Relaxed structures from a DFT study of W on Ti's site at the top of the slip by 1/2[1-10] on (110) in TiN (Fm-3m)

They can include metastable forms and reference structures, such as a clean host or a free molecule. Learned potentials proposed many of the starting structures, and made any amorphous part.

A guest at one site (N60Ti59W), relaxed in r2SCAN with the slip held:
120
Lattice="5.9855 -4.2324 0 5.9855 4.2324 0 0 -2.1162 22.8036" pbc="T T T"
Ti 4.489 -2.116 0.796
Ti 7.482 -2.116 0.801
N 1.496 0 0.795
N 4.489 0 0.795
N 7.482 0 0.794
N 10.475 0 0.795
Ti 4.489 2.116 0.796
Ti 7.482 2.116 0.799
Ti 5.986 -4.233 2.3
N 2.993 -2.116 2.292
N 5.984 -2.116 2.292
N 8.979 -2.116 2.292
Ti 2.993 0 2.3
Ti 5.986 0 2.297
Ti 8.977 0 2.297
N 5.985 2.116 2.292
Ti 4.49 -2.116 3.773
Ti 7.482 -2.115 3.775
N 1.496 0 3.783
N 4.489 0 3.783
N 7.482 0 3.784
N 10.474 0 3.783
Ti 4.488 2.116 3.773
Ti 7.482 2.115 3.777
Ti 5.988 -4.233 5.274
N 2.993 -2.116 5.279
N 5.986 -2.116 5.28
N 8.978 -2.116 5.28
Ti 2.99 0 5.274
Ti 5.984 0 5.273
Ti 8.98 0 5.273
N 5.986 2.117 5.279
Ti 4.489 -2.116 6.779
Ti 7.482 -2.111 6.785
N 1.496 0 6.769
N 4.492 0 6.77
N 7.482 0 6.77
N 10.471 0 6.77
Ti 4.49 2.116 6.779
Ti 7.482 2.111 6.786
Ti 5.973 -4.232 8.261
N 2.993 -2.116 8.292
N 5.985 -2.116 8.293
N 8.978 -2.116 8.293
Ti 3.005 0 8.261
Ti 5.988 0 8.284
Ti 8.976 0 8.284
N 5.985 2.116 8.292
Ti 4.489 -2.116 9.691
Ti 7.482 -2.129 9.694
N 1.496 0 9.678
N 4.492 0 9.697
N 7.482 0 9.707
N 10.472 0 9.697
Ti 4.489 2.116 9.691
Ti 7.482 2.129 9.694
Ti 4.553 -4.233 11.696
W 7.482 -4.231 11.68
N 4.49 -2.116 11.69
N 7.482 -2.085 11.691
N 10.474 -2.116 11.69
Ti 4.425 0 11.696
Ti 7.482 -0.001 11.715
N 7.482 2.085 11.691
Ti 2.995 -2.107 13.118
Ti 5.983 -2.125 13.119
Ti 8.981 -2.125 13.119
N 5.969 0 13.1
N 8.994 0 13.1
Ti 5.983 2.125 13.118
N 5.996 -4.232 13.177
N 2.983 0 13.177
Ti 4.475 -4.233 14.648
Ti 7.482 -4.233 14.639
N 1.496 -2.117 14.632
N 4.489 -2.116 14.63
N 7.482 -2.115 14.631
N 10.475 -2.116 14.63
Ti 4.503 0 14.648
Ti 7.482 0.001 14.624
N 5.986 -4.232 16.13
Ti 2.994 -2.117 16.132
Ti 5.985 -2.115 16.131
Ti 8.978 -2.115 16.131
N 2.992 0 16.13
N 5.984 0 16.124
N 8.98 0 16.124
Ti 5.984 2.115 16.132
Ti 4.491 -4.232 17.633
Ti 7.482 -4.232 17.639
N 1.496 -2.116 17.626
N 4.489 -2.116 17.626
N 7.482 -2.117 17.626
N 10.475 -2.116 17.626
Ti 4.487 0 17.633
Ti 7.482 0 17.615
N 5.985 -4.232 19.118
Ti 2.994 -2.118 19.113
Ti 5.984 -2.115 19.113
Ti 8.98 -2.115 19.113
N 2.993 0 19.118
N 5.989 0 19.115
N 8.975 0 19.115
Ti 5.984 2.115 19.113
Ti 4.49 -4.232 20.61
Ti 7.482 -4.232 20.612
N 1.496 -2.116 20.611
N 4.489 -2.116 20.613
N 7.482 -2.116 20.611
N 10.474 -2.116 20.613
Ti 4.488 0 20.61
Ti 7.482 0 20.615
N 5.985 -4.232 22.107
Ti 2.993 -2.117 22.104
Ti 5.986 -2.115 22.105
Ti 8.978 -2.115 22.105
N 2.993 0 22.107
N 5.985 0 22.106
N 8.979 0 22.106
Ti 5.986 2.115 22.104

A guest at one site (N60Ti59W), relaxed in r2SCAN with the slip held:
120
Lattice="5.9855 -4.2324 0 5.9855 4.2324 0 0 -2.1162 22.8036" pbc="T T T"
Ti 4.489 -2.116 0.797
Ti 7.482 -2.116 0.797
N 1.496 0 0.795
N 4.49 0 0.796
N 7.481 0 0.796
N 10.475 0 0.795
Ti 4.488 2.116 0.798
Ti 7.483 2.116 0.798
Ti 5.985 -4.233 2.302
N 2.993 -2.116 2.293
N 5.985 -2.116 2.292
N 8.978 -2.116 2.293
Ti 2.992 0 2.303
Ti 5.985 0 2.304
Ti 8.979 0 2.303
N 5.985 2.116 2.292
Ti 4.489 -2.117 3.775
Ti 7.482 -2.117 3.775
N 1.496 0 3.787
N 4.489 0 3.786
N 7.482 0 3.786
N 10.475 0 3.787
Ti 4.49 2.117 3.777
Ti 7.481 2.117 3.777
Ti 5.985 -4.232 5.275
N 2.993 -2.116 5.283
N 5.985 -2.116 5.282
N 8.978 -2.116 5.283
Ti 2.994 0 5.273
Ti 5.985 0 5.273
Ti 8.977 0 5.273
N 5.985 2.116 5.283
Ti 4.49 -2.116 6.787
Ti 7.481 -2.116 6.787
N 1.497 -0.001 6.772
N 4.489 0 6.773
N 7.482 0 6.773
N 10.474 -0.001 6.772
Ti 4.491 2.116 6.788
Ti 7.48 2.116 6.788
Ti 5.985 -4.237 8.283
N 2.991 -2.116 8.295
N 5.985 -2.116 8.293
N 8.98 -2.116 8.295
Ti 2.992 0 8.284
Ti 5.985 0.005 8.284
Ti 8.979 0 8.284
N 5.985 2.116 8.297
Ti 4.493 -2.116 9.682
Ti 7.478 -2.116 9.682
N 1.498 -0.001 9.71
N 4.487 0 9.71
N 7.484 0 9.71
N 10.473 -0.001 9.71
Ti 4.489 2.117 9.694
Ti 7.482 2.117 9.694
Ti 4.493 -4.226 11.706
Ti 7.478 -4.226 11.706
N 1.504 -2.116 11.691
N 4.516 -2.116 11.682
N 7.455 -2.116 11.682
N 10.467 -2.116 11.691
Ti 4.492 -0.007 11.706
Ti 7.479 -0.007 11.706
N 5.985 -4.258 13.111
Ti 3.001 -2.116 13.112
Ti 8.97 -2.116 13.112
N 2.993 0 13.104
N 5.985 0.025 13.11
N 8.978 0 13.104
Ti 5.985 2.116 13.113
W 5.985 -2.115 13.197
Ti 4.486 -4.246 14.619
Ti 7.485 -4.246 14.619
N 1.493 -2.116 14.632
N 10.478 -2.116 14.632
Ti 4.486 0.013 14.619
Ti 7.485 0.013 14.619
N 4.435 -2.116 14.662
N 7.536 -2.116 14.662
N 5.985 -4.228 16.121
Ti 2.998 -2.116 16.138
Ti 5.985 -2.116 16.078
Ti 8.973 -2.116 16.138
N 2.993 0 16.123
N 5.985 -0.005 16.12
N 8.978 0 16.123
Ti 5.985 2.116 16.141
Ti 4.489 -4.225 17.627
Ti 7.482 -4.225 17.627
N 1.502 -2.116 17.617
N 4.495 -2.116 17.622
N 7.476 -2.116 17.622
N 10.469 -2.116 17.617
Ti 4.49 -0.008 17.628
Ti 7.481 -0.008 17.628
N 5.985 -4.234 19.116
Ti 2.982 -2.116 19.119
Ti 5.985 -2.116 19.112
Ti 8.989 -2.116 19.119
N 2.993 0 19.114
N 5.985 0.002 19.116
N 8.978 0 19.114
Ti 5.985 2.116 19.102
Ti 4.487 -4.232 20.611
Ti 7.484 -4.232 20.611
N 1.494 -2.116 20.614
N 4.489 -2.116 20.609
N 7.482 -2.116 20.609
N 10.477 -2.116 20.614
Ti 4.488 -0.001 20.61
Ti 7.483 -0.001 20.61
N 5.985 -4.232 22.105
Ti 2.996 -2.116 22.104
Ti 5.985 -2.116 22.102
Ti 8.975 -2.116 22.104
N 2.993 0 22.105
N 5.985 -0.001 22.105
N 8.978 0 22.105
Ti 5.985 2.116 22.101

A guest at one site (N60Ti59W), relaxed in r2SCAN with the slip held:
120
Lattice="5.9855 -4.2324 0 5.9855 4.2324 0 0 -2.1162 22.8036" pbc="T T T"
Ti 4.488 -2.116 0.798
Ti 7.482 -2.116 0.799
N 1.496 0 0.797
N 4.489 0 0.797
N 7.482 0 0.797
N 10.475 0 0.797
Ti 4.49 2.116 0.798
Ti 7.482 2.116 0.799
Ti 5.986 -4.232 2.302
N 2.993 -2.116 2.295
N 5.985 -2.116 2.294
N 8.978 -2.116 2.294
Ti 2.993 0 2.302
Ti 5.986 0 2.302
Ti 8.978 0 2.302
N 5.986 2.116 2.295
Ti 4.49 -2.116 3.779
Ti 7.482 -2.116 3.78
N 1.496 0 3.788
N 4.489 0 3.788
N 7.482 0 3.789
N 10.475 0 3.788
Ti 4.488 2.116 3.779
Ti 7.482 2.116 3.78
Ti 5.986 -4.233 5.277
N 2.993 -2.116 5.286
N 5.985 -2.116 5.286
N 8.978 -2.116 5.286
Ti 2.992 0 5.277
Ti 5.984 0 5.278
Ti 8.979 0 5.278
N 5.986 2.116 5.286
Ti 4.489 -2.116 6.789
Ti 7.482 -2.114 6.792
N 1.496 0 6.775
N 4.49 0 6.776
N 7.482 0 6.777
N 10.474 0 6.776
Ti 4.489 2.116 6.789
Ti 7.482 2.114 6.793
Ti 5.986 -4.232 8.283
N 2.992 -2.117 8.299
N 5.986 -2.116 8.299
N 8.978 -2.116 8.299
Ti 2.992 0 8.283
Ti 5.986 0 8.287
Ti 8.978 0 8.287
N 5.986 2.116 8.299
Ti 4.489 -2.116 9.693
Ti 7.482 -2.116 9.698
N 1.496 0 9.711
N 4.484 0 9.715
N 7.482 0 9.714
N 10.48 0 9.715
Ti 4.489 2.116 9.693
Ti 7.482 2.117 9.698
Ti 4.477 -4.233 11.707
Ti 7.482 -4.232 11.706
N 1.496 -2.111 11.693
N 4.489 -2.116 11.692
N 7.482 -2.121 11.693
N 10.475 -2.116 11.692
Ti 4.501 0 11.707
Ti 7.482 0 11.708
N 5.959 -4.232 13.063
Ti 2.993 -2.111 13.124
Ti 5.986 -2.122 13.124
Ti 8.978 -2.122 13.124
N 3.019 0 13.063
N 5.988 0 13.106
N 8.976 0 13.106
Ti 5.986 2.121 13.124
Ti 4.475 -4.232 14.622
W 7.482 -4.232 14.571
N 1.496 -2.145 14.632
N 4.489 -2.116 14.628
N 7.482 -2.087 14.632
N 10.475 -2.116 14.628
Ti 4.503 0 14.622
Ti 7.482 -0.001 14.614
N 5.985 -4.233 16.122
Ti 2.999 -2.118 16.131
Ti 5.979 -2.114 16.132
Ti 8.985 -2.114 16.132
N 2.993 0 16.122
N 5.981 0 16.122
N 8.983 0 16.122
Ti 5.979 2.114 16.131
Ti 4.487 -4.232 17.641
Ti 7.482 -4.232 17.647
N 1.496 -2.113 17.618
N 4.489 -2.116 17.619
N 7.482 -2.12 17.618
N 10.475 -2.116 17.619
Ti 4.492 0 17.641
Ti 7.482 0 17.619
N 5.988 -4.232 19.117
Ti 2.995 -2.113 19.104
Ti 5.983 -2.119 19.104
Ti 8.98 -2.119 19.104
N 2.99 0 19.117
N 5.986 0 19.112
N 8.978 0 19.112
Ti 5.983 2.12 19.104
Ti 4.493 -4.232 20.609
Ti 7.482 -4.232 20.611
N 1.496 -2.117 20.611
N 4.489 -2.116 20.613
N 7.482 -2.116 20.611
N 10.475 -2.116 20.613
Ti 4.485 0 20.609
Ti 7.482 0 20.607
N 5.986 -4.232 22.107
Ti 2.993 -2.118 22.108
Ti 5.985 -2.114 22.108
Ti 8.979 -2.114 22.108
N 2.993 0 22.107
N 5.986 0 22.105
N 8.977 0 22.105
Ti 5.985 2.114 22.108

A guest at one site (N60Ti59W), relaxed in r2SCAN with the slip held:
120
Lattice="5.9855 -4.2324 0 5.9855 4.2324 0 0 -2.1162 22.8036" pbc="T T T"
Ti 4.483 -2.116 0.815
Ti 7.482 -2.116 0.802
N 1.496 0.004 0.795
N 4.489 0 0.795
N 7.482 -0.004 0.795
N 10.475 0 0.795
Ti 4.495 2.116 0.815
Ti 7.482 2.116 0.788
Ti 5.984 -4.227 2.303
N 2.994 -2.116 2.295
N 5.987 -2.116 2.297
N 8.976 -2.116 2.297
Ti 2.994 0.005 2.303
Ti 5.985 -0.005 2.302
Ti 8.979 -0.005 2.302
N 5.984 2.116 2.295
Ti 4.491 -2.116 3.784
Ti 7.482 -2.116 3.78
N 1.496 0 3.79
N 4.489 0 3.79
N 7.482 0 3.791
N 10.475 0 3.79
Ti 4.487 2.116 3.784
Ti 7.482 2.116 3.772
Ti 5.984 -4.235 5.281
N 2.991 -2.116 5.286
N 5.986 -2.116 5.287
N 8.978 -2.116 5.287
Ti 2.994 -0.003 5.281
Ti 5.983 0.002 5.28
Ti 8.981 0.002 5.28
N 5.988 2.116 5.286
Ti 4.489 -2.116 6.791
Ti 7.482 -2.115 6.792
N 1.496 0 6.777
N 4.489 0 6.778
N 7.482 0 6.777
N 10.474 0 6.778
Ti 4.489 2.116 6.791
Ti 7.482 2.116 6.793
Ti 5.986 -4.233 8.287
N 2.993 -2.116 8.3
N 5.986 -2.116 8.3
N 8.978 -2.116 8.3
Ti 2.992 0 8.287
Ti 5.985 0.001 8.288
Ti 8.979 0.001 8.288
N 5.985 2.116 8.3
Ti 4.49 -2.116 9.697
Ti 7.482 -2.116 9.7
N 1.496 0 9.713
N 4.489 0 9.713
N 7.482 0 9.713
N 10.474 0 9.713
Ti 4.489 2.117 9.697
Ti 7.482 2.116 9.699
Ti 4.489 -4.232 11.707
Ti 7.482 -4.234 11.709
N 1.496 -2.116 11.694
N 4.488 -2.116 11.691
N 7.482 -2.116 11.693
N 10.476 -2.116 11.691
Ti 4.489 0 11.707
Ti 7.482 0.001 11.709
N 5.986 -4.232 13.105
Ti 2.995 -2.117 13.117
Ti 5.985 -2.116 13.116
Ti 8.979 -2.116 13.116
N 2.993 0 13.105
N 5.987 0 13.105
N 8.977 0 13.105
Ti 5.984 2.115 13.117
Ti 4.488 -4.233 14.608
Ti 7.482 -4.232 14.616
N 1.496 -2.116 14.626
N 4.489 -2.116 14.627
N 7.482 -2.116 14.627
N 10.474 -2.116 14.627
Ti 4.49 0 14.608
Ti 7.482 0 14.621
N 5.989 -4.232 16.117
Ti 2.993 -2.111 16.128
Ti 5.985 -2.121 16.127
Ti 8.979 -2.121 16.127
N 2.989 0 16.117
N 5.983 0 16.12
N 8.981 0 16.12
Ti 5.985 2.121 16.128
Ti 4.488 -4.232 17.608
Ti 7.482 -4.232 17.638
N 1.496 -2.112 17.619
N 4.489 -2.116 17.618
N 7.482 -2.121 17.619
N 10.475 -2.116 17.618
Ti 4.49 0 17.608
Ti 7.482 0 17.633
N 5.959 -4.232 19.091
Ti 2.995 -2.119 19.103
Ti 5.984 -2.114 19.103
Ti 8.98 -2.114 19.103
N 3.019 0 19.091
N 5.983 0 19.109
N 8.98 0 19.109
Ti 5.983 2.114 19.103
Ti 4.481 -4.232 20.609
W 7.482 -4.232 20.6
N 1.496 -2.147 20.608
N 4.489 -2.116 20.609
N 7.482 -2.085 20.608
N 10.475 -2.116 20.609
Ti 4.497 0 20.609
Ti 7.482 0 20.612
N 5.966 -4.232 22.125
Ti 2.994 -2.112 22.104
Ti 5.984 -2.121 22.104
Ti 8.979 -2.121 22.104
N 3.012 0 22.125
N 5.981 0 22.107
N 8.983 0 22.107
Ti 5.984 2.121 22.104

A guest at one site (N60Ti59W), relaxed in r2SCAN with the slip held:
120
Lattice="5.9855 -4.2324 0 5.9855 4.2324 0 0 -2.1162 22.8036" pbc="T T T"
Ti 4.487 -2.116 0.798
Ti 7.484 -2.116 0.798
N 1.499 0 0.798
N 4.468 0 0.818
N 7.503 0 0.818
N 10.472 0 0.798
Ti 4.487 2.116 0.798
Ti 7.484 2.116 0.798
Ti 5.985 -4.232 2.298
N 2.993 -2.116 2.293
N 5.985 -2.113 2.293
N 8.978 -2.116 2.293
Ti 2.988 0 2.319
Ti 5.985 0 2.299
Ti 8.983 0 2.319
N 5.985 2.113 2.293
Ti 4.488 -2.111 3.78
Ti 7.483 -2.111 3.78
N 1.498 0 3.789
N 4.493 0 3.791
N 7.478 0 3.791
N 10.473 0 3.789
Ti 4.489 2.111 3.78
Ti 7.482 2.111 3.78
Ti 5.985 -4.233 5.272
N 2.993 -2.116 5.289
N 5.985 -2.116 5.289
N 8.978 -2.116 5.289
Ti 2.993 0 5.283
Ti 5.985 0 5.281
Ti 8.978 0 5.283
N 5.985 2.117 5.289
Ti 4.488 -2.118 6.794
Ti 7.483 -2.118 6.794
N 1.495 0 6.777
N 4.488 0 6.778
N 7.483 0 6.778
N 10.476 0 6.777
Ti 4.488 2.118 6.794
Ti 7.483 2.118 6.794
Ti 5.985 -4.233 8.289
N 2.993 -2.116 8.301
N 5.985 -2.117 8.3
N 8.978 -2.116 8.301
Ti 2.994 0 8.288
Ti 5.985 0.001 8.287
Ti 8.977 0 8.288
N 5.985 2.116 8.3
Ti 4.49 -2.116 9.698
Ti 7.481 -2.116 9.698
N 1.496 0 9.713
N 4.489 0 9.714
N 7.482 0 9.714
N 10.475 0 9.713
Ti 4.489 2.117 9.698
Ti 7.482 2.117 9.698
Ti 4.489 -4.233 11.708
Ti 7.482 -4.233 11.708
N 1.496 -2.116 11.693
N 4.489 -2.116 11.692
N 7.482 -2.116 11.692
N 10.475 -2.116 11.693
Ti 4.49 0 11.708
Ti 7.481 0 11.708
N 5.985 -4.233 13.106
Ti 2.994 -2.116 13.118
Ti 5.985 -2.117 13.119
Ti 8.977 -2.116 13.118
N 2.993 0 13.105
N 5.985 0 13.106
N 8.978 0 13.105
Ti 5.985 2.117 13.117
Ti 4.488 -4.234 14.612
Ti 7.483 -4.234 14.612
N 1.495 -2.116 14.628
N 4.488 -2.116 14.628
N 7.483 -2.116 14.628
N 10.476 -2.116 14.628
Ti 4.488 0.001 14.612
Ti 7.483 0.001 14.612
N 5.985 -4.233 16.117
Ti 2.993 -2.116 16.123
Ti 5.985 -2.116 16.125
Ti 8.978 -2.116 16.123
N 2.993 0 16.117
N 5.985 0 16.117
N 8.978 0 16.117
Ti 5.985 2.117 16.134
Ti 4.489 -4.227 17.626
Ti 7.482 -4.227 17.626
N 1.498 -2.116 17.617
N 4.493 -2.116 17.615
N 7.478 -2.116 17.615
N 10.473 -2.116 17.617
Ti 4.488 -0.005 17.626
Ti 7.483 -0.005 17.626
N 5.985 -4.229 19.113
Ti 2.988 -2.116 19.087
Ti 5.985 -2.116 19.107
Ti 8.983 -2.116 19.087
N 2.993 0 19.113
N 5.985 -0.004 19.113
N 8.978 0 19.113
Ti 5.985 2.116 19.108
Ti 4.487 -4.232 20.608
Ti 7.484 -4.232 20.608
N 1.499 -2.116 20.608
N 4.468 -2.116 20.588
N 7.503 -2.116 20.588
N 10.472 -2.116 20.608
Ti 4.487 0 20.608
Ti 7.484 0 20.608
N 5.985 -4.264 22.105
Ti 2.991 -2.116 22.105
W 5.985 -2.116 22.105
Ti 8.98 -2.116 22.105
N 2.993 0 22.105
N 5.985 0.032 22.105
N 8.978 0 22.105
Ti 5.985 2.116 22.105
